Relaxed surfaces of La3Ni2N3 (I4/mmm)

Miller indices refer to the conventional cell with roughly a = 3.7 Å, c = 19.4 Å. A slab's termination, or an adsorbate's site, needn't be the most stable one. Unless it was free, the lattice is the bulk crystal's, which may come from another functional.

A (110) slab (12 La, 12 N and 8 Ni atoms), relaxed in r2SCAN:
32
Lattice="5.2775 0 0 -2.6388 9.692 0 0 0 23.5563" pbc="T T F"
La 2.639 3.664 7.843
La 0 6.028 7.843
N 0 3.688 7.928
N 2.639 6.004 7.928
N 0 0 7.953
La 2.639 0 8.005
Ni 0 1.812 7.973
Ni 2.639 7.88 7.973
N 2.639 0 10.377
Ni 2.639 1.853 10.4
N 2.639 3.712 10.357
N 0 5.98 10.357
Ni 0 7.839 10.4
La 0 0 10.536
La 0 3.569 10.468
La 2.639 6.123 10.468
La 2.639 0 13.02
La 2.639 3.569 13.088
La 0 6.123 13.088
N 0 0 13.179
Ni 0 1.853 13.156
N 0 3.712 13.199
N 2.639 5.98 13.199
Ni 2.639 7.839 13.156
La 0 0 15.551
N 2.639 0 15.603
Ni 2.639 1.812 15.584
N 2.639 3.688 15.629
N 0 6.004 15.629
Ni 0 7.88 15.584
La 0 3.664 15.713
La 2.639 6.028 15.713
